Relaxed surfaces of Ac5SiSe4 (I4/m)

Miller indices refer to the conventional cell with roughly a = 10.1 Å, c = 6.3 Å. A slab's termination, or an adsorbate's site, needn't be the most stable one. Unless it was free, the lattice is the bulk crystal's, which may come from another functional.

A (001) slab (20 Ac, 16 Se and 4 Si atoms), relaxed in r2SCAN+rVV10:
40
Lattice="10.0423 0 0 0 10.0423 0 0 0 25.2968" pbc="T T F"
Se 7.029 0.996 7.83
Se 0.996 3.013 7.83
Se 9.047 7.029 7.83
Se 3.013 9.047 7.83
Si 5.021 5.021 7.861
Ac 4.048 2.094 8.028
Ac 7.948 4.048 8.028
Ac 2.094 5.994 8.028
Ac 5.994 7.948 8.028
Ac 0 0 8.093
Se 4.031 1.99 11.05
Se 8.053 4.031 11.05
Se 1.99 6.011 11.05
Se 6.011 8.053 11.05
Si 0 0 11.069
Ac 7.096 0.993 11.098
Ac 0.993 2.946 11.098
Ac 5.021 5.021 11.091
Ac 9.049 7.096 11.098
Ac 2.946 9.049 11.098
Ac 0 0 14.206
Se 7.011 0.99 14.247
Ac 4.028 2.075 14.199
Se 0.99 3.032 14.247
Ac 7.967 4.028 14.199
Si 5.021 5.021 14.228
Ac 2.075 6.014 14.199
Se 9.053 7.011 14.247
Ac 6.014 7.967 14.199
Se 3.032 9.053 14.247
Ac 5.021 5.021 17.204
Ac 7.115 0.973 17.269
Ac 0.973 2.927 17.269
Ac 9.069 7.115 17.269
Ac 2.927 9.069 17.269
Si 0 0 17.436
Se 4.026 2.008 17.466
Se 8.035 4.026 17.466
Se 2.008 6.017 17.466
Se 6.017 8.035 17.466

A (310) slab (20 Ac, 16 Se and 4 Si atoms), relaxed in r2SCAN+rVV10:
40
Lattice="6.3312 0 0 3.1656 15.8783 0 0 0 25.4823" pbc="T T F"
Se 3.166 3.171 7.914
Se 3.164 9.581 7.906
Se 6.33 12.693 7.901
Se 3.166 15.862 7.871
Si 6.331 6.347 7.977
Ac 6.332 3.255 8.125
Ac 3.166 6.366 8.062
Ac 6.33 9.442 8.112
Ac 3.166 0.004 8.177
Ac 3.165 12.721 8.182
Si 3.165 0.004 11.147
Se 3.165 6.332 11.141
Ac 6.331 6.37 11.109
Se 6.331 9.55 11.139
Ac 6.331 0.002 11.169
Ac 3.166 3.098 11.174
Se 6.332 3.201 11.181
Ac 3.166 9.517 11.235
Se 3.165 12.682 11.172
Ac 6.331 12.775 11.179
Ac 3.166 0.01 14.247
Se 3.166 3.195 14.342
Se 6.33 6.326 14.301
Ac 3.165 6.429 14.308
Si 3.166 9.523 14.335
Ac 6.332 9.525 14.313
Ac 3.165 12.63 14.303
Se 6.331 12.724 14.31
Se 3.165 15.855 14.343
Ac 6.332 3.157 14.374
Ac 3.165 9.523 17.305
Ac 6.332 12.684 17.301
Ac 6.332 0.085 17.37
Ac 3.165 3.161 17.421
Ac 6.331 6.272 17.357
Si 6.331 3.18 17.506
Se 3.165 6.356 17.569
Se 6.331 9.544 17.611
Se 3.166 12.712 17.581
Se 6.332 15.824 17.576

A (110) slab (10 Ac, 8 Se and 2 Si atoms), relaxed in r2SCAN+rVV10:
20
Lattice="6.3312 0 0 3.1656 7.101 0 0 0 28.5942" pbc="T T F"
Se 6.331 1.541 7.857
Ac 3.166 1.49 8.122
Se 3.166 4.254 9.287
Ac 6.331 4.228 9.506
Ac 0 0 10.694
Si 3.166 0.004 10.697
Ac 3.166 2.776 12.158
Se 6.331 2.828 12.235
Ac 6.331 5.74 13.509
Se 3.166 5.672 13.565
Se 3.166 1.429 15.03
Ac 6.331 1.361 15.085
Ac 3.166 4.325 16.437
Se 6.331 4.273 16.359
Ac 3.166 0 17.9
Si 3.166 7.097 17.897
Ac 6.331 2.873 19.088
Se 3.166 2.847 19.308
Ac 3.166 5.611 20.472
Se 6.331 5.56 20.737

A (103) slab (50 Ac, 40 Se and 10 Si atoms), relaxed in r2SCAN+rVV10:
100
Lattice="16.1908 0 0 6.2287 19.0944 0 0 0 26.1264" pbc="T T F"
Ac 15.979 0.008 8.105
Se 17.173 6.895 8.117
Se 20.375 16.598 8.138
Ac 15.426 4.48 8.399
Se 13.569 1.838 8.521
Se 16.653 11.531 8.518
Ac 18.428 14.114 8.471
Ac 14.932 8.804 8.788
Si 13.033 6.266 8.968
Si 16.114 15.853 8.992
Ac 17.943 18.371 8.98
Se 9.266 1.192 9.268
Se 12.422 10.713 9.262
Ac 14.286 13.356 9.316
Ac 11.229 3.77 9.381
Se 8.693 5.614 9.68
Ac 10.658 8.1 9.694
Se 11.758 15.194 9.665
Ac 13.734 17.681 9.72
Se 8.115 10.036 10.045
Se 4.982 0.499 10.072
Ac 6.891 3.036 10.132
Ac 9.999 12.585 10.146
Se 4.392 4.905 10.483
Ac 6.222 7.528 10.462
Se 7.482 14.467 10.498
Ac 9.32 17.058 10.461
Ac 2.453 2.284 10.678
Si 3.817 9.377 10.941
Ac 5.661 11.827 10.884
Ac 18.181 6.862 11.014
Si 6.831 18.874 10.956
Ac 21.226 16.351 11.194
Se 16.21 4.246 11.359
Se 19.322 13.773 11.391
Ac 17.539 11.157 11.553
Ac 14.361 1.625 11.656
Se 15.576 8.668 11.78
Se 18.691 18.195 11.954
Ac 13.715 6.083 12.077
Ac 16.795 15.644 12.1
Se 14.96 13.041 12.253
Se 11.861 3.51 12.379
Ac 9.901 1.013 12.487
Ac 13.001 10.566 12.477
Se 11.203 7.942 12.686
Se 14.289 17.508 12.709
Ac 9.307 5.338 12.884
Ac 12.402 14.89 12.869
Si 7.467 2.846 13.063
Si 10.581 12.393 13.063
Ac 5.627 0.353 13.242
Ac 8.76 9.896 13.257
Se 6.873 7.278 13.418
Se 9.959 16.845 13.44
Ac 5.033 4.679 13.639
Ac 8.161 14.22 13.649
Se 3.072 2.182 13.748
Se 6.202 11.745 13.874
Ac 4.367 9.142 14.026
Ac 7.447 18.703 14.049
Se 2.471 6.592 14.172
Se 5.586 16.118 14.347
Ac 16.763 4.066 14.471
Ac 19.814 13.629 14.573
Se 18.031 11.013 14.736
Se 14.914 1.445 14.767
Ac 16.127 8.435 14.933
Ac 19.171 17.924 15.113
Si 14.331 5.913 15.171
Ac 15.501 12.96 15.242
Si 17.345 15.409 15.186
Ac 12.48 3.407 15.448
Se 10.541 0.787 15.643
Se 13.68 10.319 15.628
Ac 11.842 7.728 15.666
Ac 14.94 17.258 15.665
Ac 8.042 2.655 15.995
Ac 11.163 12.201 15.98
Se 9.951 5.193 16.054
Se 13.047 14.75 16.082
Se 6.24 0.077 16.447
Ac 7.428 7.106 16.406
Ac 10.504 16.686 16.432
Se 9.404 9.592 16.461
Ac 3.704 1.922 16.745
Ac 6.876 11.43 16.81
Se 5.667 4.499 16.859
Se 8.74 14.073 16.865
Ac 3.219 6.415 17.146
Si 5.048 8.933 17.134
Si 8.129 18.521 17.158
Ac 6.23 15.982 17.339
Se 1.365 3.854 17.606
Se 4.509 13.255 17.608
Ac 15.698 1.212 17.727
Ac 18.924 10.672 17.656
Ac 15.145 5.684 18.021
Se 16.977 8.188 17.989
Se 20.18 17.892 18.009

A (130) slab (20 Ac, 16 Se and 4 Si atoms), relaxed in r2SCAN+rVV10 with the first 18 atoms held:
40
Lattice="6.3312 0 0 3.1656 15.8783 0 0 0 29.7909" pbc="T T F"
Ac 3.166 1.863 12.277
Se 6.331 1.901 12.364
Ac 3.166 6.351 12.977
Si 6.331 6.351 12.977
Se 6.331 10.801 13.59
Ac 3.166 10.84 13.677
Ac 3.166 15.178 14.29
Se 6.331 15.265 14.251
Ac 6.331 3.876 14.84
Se 3.166 3.789 14.878
Ac 6.331 8.214 15.453
Se 3.166 8.253 15.54
Si 3.166 12.703 16.153
Ac 6.331 12.703 16.153
Se 6.331 1.274 16.766
Ac 3.166 1.313 16.853
Se 6.331 5.738 17.427
Ac 3.166 5.651 17.466
Se 6.331 2.552 7.934
Ac 3.165 2.412 8.134
Si 6.331 15.851 9.777
Ac 6.331 0.025 9.9
Se 3.166 4.455 10.376
Ac 6.332 4.365 10.554
Se 3.164 8.914 11.114
Ac 6.329 8.813 11.277
Se 3.166 13.303 11.667
Ac 6.332 13.481 11.757
Ac 3.167 10.145 17.913
Se 6.333 10.169 18.115
Ac 3.165 14.685 18.552
Se 6.33 14.58 18.747
Si 3.166 3.172 19.365
Ac 6.331 3.195 19.397
Ac 6.332 7.553 19.802
Se 3.166 7.734 19.993
Ac 3.166 0.683 21.007
Se 6.332 0.524 21.213
Ac 3.166 5.17 21.602
Se 6.331 5.254 21.891

A (120) slab (25 Ac, 20 Se and 5 Si atoms), relaxed in r2SCAN+rVV10 with the first 30 atoms held:
50
Lattice="6.3312 0 0 0 22.4553 0 0 0 29.2947" pbc="T T F"
Se 0 2.268 12.414
Se 0 6.714 12.413
Ac 3.166 6.795 12.362
Se 0 11.227 12.436
Ac 3.166 11.176 12.355
Si 0 15.719 12.413
Ac 3.166 15.719 12.413
Se 0 20.211 12.391
Ac 3.166 2.187 12.465
Ac 3.166 20.261 12.472
Se 3.166 4.492 14.637
Ac 0 13.531 14.607
Ac 0 17.913 14.601
Ac 0 0 14.659
Si 3.166 0 14.659
Ac 0 4.543 14.717
Ac 0 8.924 14.711
Se 3.166 9.004 14.66
Se 3.166 13.451 14.658
Se 3.166 17.963 14.681
Ac 3.166 2.194 16.846
Se 0 2.245 16.927
Si 0 6.737 16.904
Ac 3.166 6.737 16.904
Se 0 11.229 16.882
Se 0 15.741 16.905
Se 0 20.187 16.904
Ac 3.166 20.268 16.853
Ac 3.166 11.279 16.963
Ac 3.166 15.66 16.956
Se 0 6.564 7.927
Se 0 11.338 7.92
Ac 3.166 6.691 8.196
Ac 3.166 11.213 8.155
Se 3.166 4.37 10.14
Ac 0 8.961 10.101
Si 3.166 8.977 10.134
Se 3.166 13.489 10.116
Se 3.166 18.066 10.168
Ac 0 4.58 10.313
Ac 0 13.402 10.314
Ac 0 17.936 10.409
Ac 0 4.522 18.906
Ac 0 9.042 19.023
Se 3.166 4.384 19.133
Ac 0 13.432 19.058
Se 3.166 8.981 19.212
Si 3.166 13.514 19.176
Ac 3.166 11.321 21.141
Se 0 11.212 21.361

A (103) slab (25 Ac, 20 Se and 5 Si atoms), relaxed in r2SCAN+rVV10 with the first 20 atoms held:
50
Lattice="10.0423 0 0 -5.0212 15.3925 0 0 0 25.9221" pbc="T T F"
Si 0 0.651 10.998
Ac -2.084 15.08 11.2
Se 0.993 14.097 11.407
Ac 4.037 13.169 11.602
Se -3.032 12.102 11.826
Ac 0 11.13 12.031
Se 3.032 10.158 12.235
Ac 6.005 9.091 12.459
Se -0.993 8.162 12.654
Ac 2.084 7.179 12.861
Si 5.021 6.216 13.063
Ac 7.959 5.253 13.266
Se 0.993 4.27 13.472
Ac 4.037 3.341 13.667
Se 7.01 2.274 13.892
Ac 0 1.302 14.096
Se 3.032 0.33 14.3
Ac 0.984 14.655 14.524
Se 4.028 13.727 14.719
Ac -2.938 12.744 14.926
Se -2.083 14.262 8.123
Ac 5.008 15.222 8.129
Ac 0.921 13.327 8.432
Se 4.016 12.356 8.456
Si 0.032 10.465 8.937
Ac -2.963 11.365 8.875
Se 6.03 8.429 9.233
Ac 2.959 9.5 9.275
Se 2.009 6.497 9.659
Ac -0.967 7.605 9.665
Se 8.038 4.599 10.092
Ac 5.021 5.587 10.136
Se 4.015 2.613 10.536
Ac 0.981 3.577 10.5
Ac 7.102 1.653 10.762
Si 0.04 11.756 15.106
Ac 2.942 10.752 15.209
Ac -0.97 8.903 15.613
Se 6.031 9.821 15.593
Ac 5.024 6.854 15.977
Se 2.014 7.872 16.064
Ac 0.986 4.867 16.449
Se 8.052 5.982 16.46
Ac 7.081 3.02 16.836
Se 3.997 3.967 16.876
Si -0.016 2.049 17.206
Ac 2.953 0.97 17.312
Se 6.024 0.215 17.575
Ac 4.003 14.68 17.661
Se -3.245 13.639 17.884

A (111) slab (25 Ac, 20 Se and 5 Si atoms), relaxed in r2SCAN+rVV10:
50
Lattice="11.8715 0 0 -3.3765 11.3812 0 0 0 28.9421" pbc="T T F"
Ac 5.086 3.204 8.193
Se 4.305 0.36 8.831
Ac 8.493 6.057 8.993
Se -0.019 1.642 9.414
Si 7.571 3.232 9.74
Ac -0.052 8.941 9.892
Se 3.406 4.498 10.228
Ac 7.82 10.222 10.234
Se -0.836 5.952 10.683
Ac 6.727 0.377 10.797
Ac 2.464 1.603 11.14
Se 6.811 7.334 11.164
Ac 10.141 3.021 11.517
Se 2.527 8.761 11.607
Si -1.688 10.104 12.117
Ac 5.925 4.453 12.152
Se 9.36 0.072 12.508
Ac 1.771 5.833 12.557
Se 5.072 1.506 13.095
Ac 9.368 7.256 13.083
Se 0.866 2.934 13.507
Ac 5.058 8.53 13.498
Se 8.497 4.311 13.996
Ac 0.792 9.995 13.997
Ac 0 0 14.471
Si 4.248 5.691 14.471
Ac 7.703 1.386 14.945
Se -0.002 7.07 14.946
Ac 3.437 2.851 15.444
Se 7.629 8.447 15.435
Se 3.423 9.875 15.847
Ac -0.872 4.125 15.859
Ac 6.724 5.548 16.386
Se -0.865 11.309 16.434
Si 10.183 1.277 16.825
Ac 2.57 6.929 16.79
Se 5.968 2.621 17.335
Ac -1.646 8.36 17.425
Se 1.684 4.047 17.778
Ac 6.031 9.778 17.802
Ac 1.768 11.004 18.145
Se 9.331 5.429 18.259
Ac 0.675 1.159 18.708
Se 5.089 6.884 18.714
Ac 8.547 2.441 19.05
Si 0.924 8.149 19.203
Se 8.514 9.739 19.528
Ac 0.002 5.324 19.949
Se 4.19 11.021 20.111
Ac 3.409 8.177 20.749

A (150) slab (30 Ac, 24 Se and 6 Si atoms), relaxed in r2SCAN+rVV10 with the first 30 atoms held:
60
Lattice="6.3312 0 0 3.1656 25.603 0 0 0 29.9947" pbc="T T F"
Ac 3.166 1.541 12.156
Se 6.331 1.569 12.247
Se 6.331 20.095 12.599
Ac 3.166 20.123 12.69
Se 3.166 12.977 13.007
Ac 6.331 13.068 12.979
Ac 3.166 5.908 13.408
Si 6.331 5.908 13.408
Ac 3.166 24.352 13.836
Se 6.331 24.443 13.808
Ac 6.331 17.297 14.126
Se 3.166 17.325 14.217
Se 6.331 10.248 14.568
Ac 3.166 10.276 14.659
Ac 6.331 3.221 14.949
Se 3.166 3.13 14.977
Si 3.166 21.664 15.377
Ac 6.331 21.664 15.377
Ac 3.166 14.504 15.806
Se 6.331 14.595 15.778
Ac 6.331 7.45 16.095
Se 3.166 7.477 16.186
Se 6.331 0.401 16.538
Ac 3.166 0.428 16.629
Se 6.331 18.885 16.946
Ac 3.166 18.977 16.918
Si 3.166 11.817 17.347
Ac 6.331 11.817 17.347
Se 6.331 4.748 17.747
Ac 3.166 4.657 17.775
Se 6.331 2.763 7.933
Ac 3.166 2.599 8.113
Si 6.331 25.578 9.442
Ac 6.331 0.015 9.569
Se 3.167 18.454 9.908
Ac 6.332 18.349 10.062
Se 3.165 4.349 10.591
Ac 6.331 4.24 10.754
Se 3.166 22.812 10.997
Ac 6.331 22.98 11.105
Si 6.332 15.722 11.396
Ac 3.166 15.77 11.546
Se 3.166 8.685 11.88
Ac 6.332 8.563 12.02
Ac 3.166 23.324 18.011
Se 6.331 23.211 18.184
Ac 6.331 16.109 18.366
Se 3.166 16.254 18.588
Ac 3.165 9.06 18.776
Se 6.331 9.058 18.978
Si 3.165 1.958 19.352
Ac 6.331 1.98 19.387
Ac 3.166 13.485 19.836
Se 6.331 13.542 20.113
Ac 6.33 6.251 20.329
Se 3.165 6.412 20.538
Ac 6.331 24.889 20.678
Se 3.165 24.713 20.858
Ac 3.165 3.666 21.818
Se 6.331 3.713 22.117

A (103) slab (25 Ac, 20 Se and 5 Si atoms), relaxed in r2SCAN+rVV10 with the first 20 atoms held:
50
Lattice="10.0423 0 0 -5.0212 15.3925 0 0 0 25.9022" pbc="T T F"
Ac 7.105 1.614 11
Si 0 0.651 11.202
Ac -2.084 15.08 11.405
Se 0.993 14.097 11.611
Ac 4.037 13.169 11.806
Se -3.032 12.102 12.031
Ac 0 11.13 12.235
Se 3.032 10.158 12.439
Ac 6.005 9.091 12.663
Se -0.993 8.162 12.858
Ac 2.084 7.179 13.065
Si 5.021 6.216 13.268
Ac 7.959 5.253 13.47
Se 0.993 4.27 13.677
Ac 4.037 3.341 13.872
Se 7.01 2.274 14.096
Ac 0 1.302 14.3
Se 3.032 0.33 14.504
Ac 0.984 14.655 14.729
Se 4.028 13.727 14.924
Se 7.178 0.712 8.012
Se -2.078 14.24 8.318
Ac 4.981 15.196 8.323
Ac 0.902 13.371 8.61
Se 4 12.348 8.667
Si 0.009 10.426 9.136
Ac -2.942 11.341 9.076
Se 6.017 8.424 9.45
Ac 2.932 9.478 9.48
Se 2.012 6.487 9.866
Ac -0.974 7.578 9.885
Se 8.047 4.572 10.315
Ac 5.03 5.564 10.346
Ac 0.993 3.588 10.742
Se 4.007 2.609 10.753
Ac -2.945 12.675 15.162
Si 0.026 11.747 15.335
Ac 2.955 10.753 15.432
Ac -0.957 8.871 15.823
Se 6.042 9.789 15.832
Ac 5.025 6.827 16.19
Se 2.023 7.86 16.273
Ac 0.985 4.843 16.654
Se 8.05 5.967 16.678
Ac 7.108 2.99 17.045
Se 4.001 3.92 17.069
Si 0.01 2.011 17.429
Ac 2.974 0.98 17.474
Se 6.079 0.171 17.781
Ac 4.024 14.65 17.853

A (411) slab (50 Ac, 40 Se and 10 Si atoms), relaxed in r2SCAN+rVV10:
100
Lattice="11.8715 0 0 1.6344 23.6597 0 0 0 27.166" pbc="T T F"
Ac 0.118 0.048 8.119
Se 3.658 9.882 8.129
Se 4.249 21.854 8.166
Ac 6.036 8.099 8.545
Se 8.584 6.229 8.574
Se 9.334 18.148 8.561
Ac 6.77 20.007 8.582
Ac 11.019 4.183 8.936
Ac 11.936 16.244 8.945
Si 2.466 14.419 9.039
Si 1.672 2.385 9.093
Ac 4.848 12.453 9.216
Se 7.65 10.504 9.416
Ac 4.158 0.569 9.479
Se 8.416 22.349 9.464
Se 0.751 6.647 9.932
Ac 10.133 8.545 9.915
Ac 10.923 20.468 9.871
Se 1.606 18.611 9.95
Se 5.932 2.967 10.34
Se 6.727 14.767 10.318
Ac 4.153 16.654 10.286
Ac 3.297 4.75 10.35
Ac 8.437 1.05 10.687
Se 11.796 10.991 10.804
Ac 9.211 12.839 10.794
Ac 2.535 9.081 10.9
Se 12.697 22.862 10.911
Ac 3.378 20.939 11.093
Si 5.056 7.247 11.222
Si 5.886 19.108 11.257
Ac 7.536 5.388 11.494
Ac 8.362 17.248 11.479
Se 10.944 15.364 11.69
Se 10.154 3.524 11.773
Ac 1.605 13.452 11.81
Ac 0.835 1.634 12.025
Se 4.165 11.576 12.091
Se 4.993 23.398 12.328
Ac 6.741 9.679 12.451
Ac 7.578 21.523 12.494
Se 9.3 7.775 12.703
Se 10.133 19.647 12.707
Ac 11.833 5.899 13
Ac 12.633 17.754 12.988
Se 3.324 15.86 13.125
Se 2.525 4.025 13.255
Ac 5.922 13.953 13.341
Ac 5.148 2.144 13.367
Si 7.66 0.31 13.572
Si 8.405 12.107 13.594
Ac 10.918 10.272 13.799
Ac 11.778 22.123 13.825
Se 1.669 8.392 13.911
Se 2.504 20.216 14.041
Ac 4.232 6.517 14.166
Ac 5.066 18.322 14.178
Se 6.766 4.642 14.463
Se 7.567 16.429 14.459
Ac 9.324 2.738 14.715
Ac 10.122 14.553 14.672
Se 12.707 12.678 14.838
Se 11.9 0.841 15.075
Ac 3.359 10.783 15.141
Se 5.911 8.893 15.393
Ac 4.223 22.624 15.356
Se 6.755 20.713 15.476
Ac 8.529 7.028 15.672
Ac 9.337 18.828 15.687
Si 11.009 5.17 15.944
Si 11.814 16.968 15.909
Ac 2.45 15.137 16.073
Ac 1.658 3.336 16.266
Se 5.003 13.214 16.255
Se 4.269 1.426 16.362
Ac 8.488 23.237 16.372
Ac 7.629 11.367 16.479
Ac 0.897 7.667 16.816
Se 10.133 9.45 16.826
Se 10.972 21.309 16.848
Ac 1.675 19.422 16.88
Se 3.443 5.77 17.234
Se 4.222 17.465 17.216
Ac 5.932 3.871 17.251
Ac 6.776 15.608 17.295
Ac 11.907 11.848 17.687
Se 9.283 13.727 17.702
Se 8.415 1.913 17.75
Ac 12.851 23.623 17.95
Si 2.522 10.032 18.074
Si 3.362 21.658 18.128
Ac 5.046 8.234 18.23
Ac 5.763 19.833 18.221
Ac 10.029 4.318 18.621
Se 7.481 6.188 18.592
Ac 10.929 16.07 18.584
Se 8.366 17.929 18.605
Se 0.536 2.535 19.037
Ac 4.075 12.368 19.047
Se 1.579 14.222 19

A (112) slab (20 Ac, 16 Se and 4 Si atoms), relaxed in r2SCAN+rVV10:
40
Lattice="7.7746 0 0 0 14.202 0 0 0 27.9384" pbc="T T F"
Se 5.394 1.326 8.013
Ac 6.642 12.854 8.636
Se 0.062 9.968 9.048
Ac 0.014 2.741 9.146
Si 1.288 14.199 9.679
Ac 1.214 7.148 9.784
Se 2.604 4.302 10.166
Ac 2.507 11.404 10.348
Ac 3.843 1.423 10.677
Se 3.843 8.499 10.734
Se 5.193 12.78 11.328
Ac 5.194 5.723 11.392
Se 6.473 2.842 11.93
Ac 6.468 9.866 11.921
Si 7.769 7.113 12.505
Ac 0.001 0.004 12.578
Ac 1.261 4.333 13.085
Se 1.305 11.35 13.135
Se 2.599 1.464 13.682
Ac 2.534 8.478 13.664
Se 3.887 5.637 14.256
Ac 3.952 12.825 14.274
Se 5.181 9.953 14.803
Ac 5.225 2.768 14.853
Ac 6.484 7.097 15.361
Si 6.491 14.19 15.433
Se 0.013 4.259 16.009
Ac 0.017 11.437 16.017
Ac 1.292 1.378 16.546
Se 1.293 8.523 16.61
Se 2.643 12.804 17.204
Ac 2.643 5.678 17.261
Ac 3.979 9.899 17.59
Se 3.881 2.799 17.772
Ac 5.271 14.155 18.155
Si 5.198 7.104 18.26
Ac 6.471 4.36 18.792
Se 6.423 11.335 18.891
Ac 7.619 8.449 19.302
Se 1.091 5.775 19.925

A (100) slab (15 Ac, 12 Se and 3 Si atoms), relaxed in r2SCAN+rVV10 with the first 10 atoms held:
30
Lattice="6.3312 0 0 0 10.0423 0 0 0 29.8681" pbc="T T F"
Ac 0 7.959 12.93
Se 3.166 8.053 12.921
Si 0 5.021 13.915
Ac 3.166 5.021 13.915
Se 3.166 1.989 14.908
Ac 0 2.084 14.899
Se 0 9.049 15.903
Ac 3.166 9.058 15.998
Ac 0 6.005 16.852
Se 3.166 6.015 16.947
Se 0 2.965 7.894
Ac 3.166 2.838 8.038
Si 3.166 0.019 8.889
Ac 0 0.024 8.997
Se 0 7.037 9.836
Ac 3.166 7.177 9.969
Se 3.166 4.044 10.86
Ac 0 4.088 10.922
Se 0 1.016 11.925
Ac 3.166 0.994 11.858
Se 0 2.993 17.882
Ac 3.166 2.928 17.956
Ac 0 10.004 18.995
Si 3.166 10.016 18.978
Ac 3.166 7.027 19.806
Se 0 6.981 19.997
Ac 0 3.958 20.737
Se 3.166 4.082 21.004
Ac 3.166 1.137 21.725
Se 0 1.13 22.014

A (231) slab (20 Ac, 16 Se and 4 Si atoms), relaxed in r2SCAN+rVV10 with the first 17 atoms held:
40
Lattice="7.7746 0 0 -1.33 16.1063 0 0 0 27.9304" pbc="T T F"
Ac 5.242 3.535 11.879
Se 6.467 10.511 12.16
Ac 1.262 1.403 12.382
Si 2.578 8.321 12.69
Ac 3.894 15.239 12.999
Se 6.464 6.131 13.221
Ac -0.086 13.107 13.502
Se 2.606 3.944 13.712
Ac 3.867 10.916 13.965
Se 6.458 1.782 14.218
Ac 0.045 8.725 14.428
Se 1.27 15.702 14.71
Ac 3.839 6.594 14.932
Si 5.156 13.511 15.24
Ac 0.027 4.323 15.548
Se 1.267 11.321 15.77
Ac 3.822 2.191 16.052
Ac 6.552 4.814 8.077
Ac 2.717 2.78 8.536
Ac 6.505 0.727 9.058
Se -0.097 7.569 9.129
Se 3.92 5.386 9.585
Si 0.092 3.148 10.151
Ac 1.232 10.035 10.612
Se 3.881 0.919 10.68
Ac 5.198 7.823 11.017
Se 6.386 14.956 11.179
Ac 1.316 5.741 11.369
Se 2.469 12.629 11.708
Se 5.248 9.192 16.181
Se 1.281 6.883 16.485
Ac 6.411 16.052 16.525
Ac 2.535 13.991 16.891
Se 5.216 4.704 17.202
Ac 6.482 11.755 17.299
Si 1.23 2.499 17.875
Se 5.148 0.401 18.356
Se 0.023 14.183 18.795
Ac 6.452 2.99 19.305
Ac 2.459 0.677 19.827

A (411) slab (25 Ac, 20 Se and 5 Si atoms), relaxed in r2SCAN+rVV10 with the first 18 atoms held:
50
Lattice="11.858 0 0 -0.8181 11.8433 0 0 0 26.953" pbc="T T F"
Ac 5.913 7.157 11.536
Se 7.641 9.885 11.749
Ac 10.15 0.74 11.919
Se 0.012 3.38 12.233
Ac 1.717 6.069 12.446
Se 3.422 8.757 12.66
Ac 5.142 11.397 12.974
Se 7.651 2.252 13.144
Ac 9.379 4.98 13.357
Si 11.04 7.586 13.583
Ac 0.842 10.191 13.809
Se 3.389 1.076 14.022
Ac 5.079 3.774 14.192
Se 6.8 6.414 14.507
Ac 8.505 9.103 14.72
Se 10.209 11.792 14.933
Ac 0.89 2.588 15.247
Se 2.58 5.286 15.417
Ac 11.789 0.12 8.086
Se 1.623 2.742 8.15
Ac 3.319 5.382 8.58
Se 4.999 8.063 8.59
Ac 6.887 10.683 8.917
Si 9.318 1.511 8.996
Ac 10.972 4.122 9.402
Se 0.848 6.867 9.429
Ac 2.575 9.518 9.828
Se 5.138 0.29 9.925
Ac 6.85 2.978 10.286
Se 8.464 5.723 10.346
Ac 10.225 8.335 10.687
Se 0.038 11.085 10.878
Ac 2.633 1.908 11.052
Si 4.262 4.545 11.254
Ac 4.27 8.002 15.658
Si 5.961 10.608 15.912
Ac 8.467 1.4 16.168
Se 10.182 4.123 16.32
Ac -0.027 6.83 16.364
Se 1.703 9.452 16.833
Ac 4.209 0.305 16.875
Se 5.976 2.982 17.234
Ac 7.653 5.634 17.267
Se 9.403 8.244 17.748
Ac -0.759 11.168 17.851
Si 1.84 1.834 18.052
Ac 3.48 4.352 18.182
Se 5.204 7.028 18.578
Ac 6.896 9.707 18.594
Se 9.303 0.378 18.968

A (001) slab with Ac10Se8 beyond the crystal's formula (40 Ac, 32 Se and 6 Si atoms), relaxed in r2SCAN+rVV10:
78
Lattice="10.0423 0 0 0 20.0847 0 0 0 25.2968" pbc="T T F"
Se 7.029 0.957 7.832
Se 1.001 3.021 7.818
Se 9.037 7.022 7.816
Se 3.014 9.086 7.824
Se 6.988 11.072 7.795
Se 0.99 13.087 7.817
Se 9.051 17.043 7.819
Se 3.052 19.053 7.801
Si 5.021 5.021 7.865
Ac 4.046 2.069 8.04
Ac 7.942 4.027 8.026
Ac 2.099 6.005 8.027
Ac 5.992 7.966 8.02
Ac 10.022 10.077 8.091
Ac 4.005 12.095 8.077
Ac 8.035 14.066 8.093
Ac 2.002 16.069 8.091
Ac 6.037 18.037 8.09
Ac 0.021 20.052 8.09
Ac 7.096 0.97 11.08
Se 4.039 1.99 11.072
Ac 1.001 2.935 11.08
Se 8.055 4.024 11.054
Ac 5.016 5.022 11.092
Se 1.983 6.014 11.062
Ac 9.046 7.106 11.079
Se 6.008 8.056 11.052
Ac 2.94 9.064 11.076
Si 10.035 10.046 11.076
Ac 7.086 11.053 11.064
Se 4.018 12.035 11.087
Ac 0.983 13.002 11.072
Se 8.054 14.074 11.112
Ac 5.028 15.062 11.124
Se 1.993 16.057 11.101
Ac 9.055 17.123 11.074
Se 6.022 18.088 11.103
Ac 2.963 19.083 11.07
Si 0.007 20.08 11.076
Ac 0.006 -0.001 14.205
Se 7.009 0.997 14.242
Ac 4.02 2.087 14.216
Se 0.983 3.031 14.225
Ac 7.967 4.051 14.217
Si 5.015 5.026 14.221
Ac 2.058 6.023 14.227
Se 9.042 7.018 14.194
Ac 6.009 7.983 14.222
Se 3.028 9.049 14.196
Ac 10.035 10.044 14.173
Se 7.009 11.031 14.185
Ac 4.039 12.103 14.225
Se 1.003 13.071 14.21
Ac 7.977 14.053 14.232
Si 5.028 15.06 14.22
Ac 2.081 16.042 14.221
Se 9.056 17.05 14.245
Ac 6.017 18 14.218
Se 3.038 19.092 14.235
Ac 5 5.054 17.207
Ac 9.026 7.068 17.207
Ac 3.019 9.037 17.206
Ac 7.029 11.04 17.204
Ac 1.016 13.011 17.22
Ac 5.041 15.029 17.206
Ac 7.121 0.994 17.271
Ac 0.975 2.952 17.257
Ac 9.071 17.14 17.276
Ac 2.923 19.101 17.27
Si 0 0 17.432
Se 4.02 2 17.479
Se 8.034 4.064 17.464
Se 1.97 6.053 17.496
Se 6.013 8.063 17.478
Se 4.031 12.019 17.479
Se 8.076 14.034 17.502
Se 2.007 16.02 17.472
Se 6.027 18.084 17.48
